Relaxed point defects in BaSi2 (Pnma)

Each is one defect in a periodic cell, named by the atoms that it adds and removes. Nearby atoms may have rearranged, and its site needn't be the most stable one. Unless it was free, the lattice is the bulk crystal's, which may come from another functional.

One interstitial H atom (Ba16HSi32, charge +1), relaxed in HSE06:
49
Lattice="9.0169 -6.7612 0 9.0169 6.7612 0 0 0 11.6054" pbc="T T T"
Si 7.239 -1.706 0.388
Si 7.24 5.043 0.388
Ba 7.434 -5.095 1.053
Si 3.748 1.669 1.114
Ba 7.613 1.666 1.079
Si 12.77 1.662 1.06
Si 10.819 -3.849 1.636
Si 1.811 0.411 1.627
Si 10.793 0.474 1.694
Si 10.796 2.86 1.691
Ba 4.409 -1.743 2.258
Ba 13.423 -1.688 2.258
H 10.095 -5.112 2.571
Ba 8.868 -1.68 3.6
Ba 8.869 5.016 3.597
Si 6.292 -3.903 4.118
Si 6.272 0.481 4.136
Si 15.308 0.478 4.112
Si 6.273 2.858 4.141
Ba 12.106 1.663 4.73
Si 8.269 -5.096 4.752
Ba 3.139 1.664 4.821
Si 8.248 1.667 4.783
Si 2.72 -1.697 5.43
Si 11.736 -1.724 5.43
Si 6.302 1.665 6.21
Si 15.341 1.664 6.178
Si 9.786 5.055 6.848
Ba 5.942 -1.711 6.899
Si 9.786 -1.721 6.851
Ba 14.959 -1.71 6.899
Si 11.766 -2.901 7.508
Si 2.749 -0.531 7.513
Si 11.764 -0.522 7.489
Si 11.764 3.851 7.481
Ba 9.144 -5.095 8.028
Ba 9.155 1.665 8.038
Ba 4.642 1.666 9.42
Ba 13.664 1.666 9.37
Si 7.259 -2.898 9.927
Si 7.245 -0.517 9.927
Si 16.277 -0.534 9.922
Si 7.245 3.847 9.931
Ba 10.428 -1.661 10.492
Ba 10.429 4.996 10.491
Si 5.275 -1.718 10.577
Si 14.293 -1.706 10.577
Si 10.774 -5.093 11.248
Si 10.825 1.665 11.235

One interstitial H atom (Ba16HSi32, charge -1), relaxed in HSE06:
49
Lattice="9.0169 -6.7612 0 9.0169 6.7612 0 0 0 11.6054" pbc="T T T"
Si 7.242 -1.703 0.344
Si 7.216 5.061 0.353
Ba 7.622 -5.095 1.088
Si 3.723 1.656 1.082
Ba 7.656 1.691 1.113
Si 12.699 1.669 1.139
H 11.026 -1.167 1.362
Si 10.811 3.105 1.612
Si 10.746 -3.94 1.721
Si 1.767 0.389 1.673
Si 10.717 0.491 1.767
Ba 4.418 -1.707 2.195
Ba 13.38 -1.697 2.205
Ba 8.956 -1.711 3.487
Ba 8.926 5.043 3.52
Si 6.295 -3.887 4.128
Si 6.297 0.49 4.133
Si 15.291 0.491 4.115
Si 6.278 2.874 4.137
Ba 3.09 1.666 4.691
Ba 12.058 1.693 4.665
Si 8.256 -5.098 4.779
Si 8.258 1.691 4.789
Si 2.748 -1.701 5.401
Si 11.76 -1.703 5.401
Si 6.299 1.68 6.203
Si 15.31 1.672 6.189
Ba 5.969 -1.705 6.846
Si 9.795 -1.706 6.8
Ba 14.962 -1.693 6.85
Si 9.806 5.061 6.811
Si 11.765 -2.897 7.466
Si 2.761 -0.512 7.469
Si 11.763 -0.516 7.47
Si 11.781 3.872 7.469
Ba 9.174 -5.089 8.02
Ba 9.181 1.678 8.026
Ba 4.652 1.671 9.399
Ba 13.642 1.674 9.43
Si 7.278 -2.902 9.891
Si 7.279 -0.519 9.887
Si 16.269 -0.509 9.895
Si 7.257 3.872 9.898
Si 5.298 -1.709 10.515
Ba 10.476 -1.707 10.533
Si 14.29 -1.702 10.523
Ba 10.464 5.064 10.505
Si 10.801 -5.103 11.252
Si 10.769 1.657 11.303

One interstitial H atom (Ba16HSi32, atomic moments summing to 0.3 μB), relaxed in HSE06:
49
Lattice="9.0169 -6.7612 0 9.0169 6.7612 0 0 0 11.6054" pbc="T T T"
Si 7.229 -1.708 0.38
Si 7.229 5.045 0.379
Ba 7.525 -5.095 1.086
Ba 7.631 1.666 1.098
Si 12.752 1.664 1.088
Si 3.718 1.672 1.153
Si 10.807 -3.773 1.642
Si 1.799 0.341 1.635
Si 10.779 0.45 1.704
Si 10.78 2.885 1.701
Ba 4.397 -1.732 2.247
Ba 13.412 -1.697 2.247
H 10.102 -5.124 2.534
Ba 8.912 5.023 3.549
Ba 8.913 -1.691 3.55
Si 6.281 -3.897 4.131
Si 6.273 0.476 4.136
Si 15.294 0.474 4.123
Si 6.275 2.862 4.143
Ba 12.101 1.663 4.705
Si 8.255 -5.097 4.767
Ba 3.119 1.665 4.765
Si 8.248 1.665 4.785
Si 2.727 -1.699 5.426
Si 11.743 -1.722 5.427
Si 6.296 1.664 6.208
Si 15.325 1.663 6.189
Si 9.789 -1.72 6.843
Si 9.79 5.056 6.841
Ba 5.945 -1.709 6.881
Ba 14.961 -1.713 6.88
Si 11.766 -2.903 7.502
Si 2.751 -0.529 7.507
Si 11.765 -0.524 7.488
Si 11.764 3.853 7.481
Ba 9.152 -5.096 8.034
Ba 9.158 1.665 8.037
Ba 4.632 1.666 9.442
Ba 13.658 1.665 9.399
Si 7.254 -2.9 9.921
Si 7.25 -0.519 9.92
Si 16.275 -0.532 9.916
Si 7.248 3.848 9.925
Ba 10.44 -1.672 10.522
Ba 10.441 5.009 10.522
Si 5.273 -1.712 10.563
Si 14.291 -1.71 10.562
Si 10.769 -5.093 11.283
Si 10.81 1.666 11.258
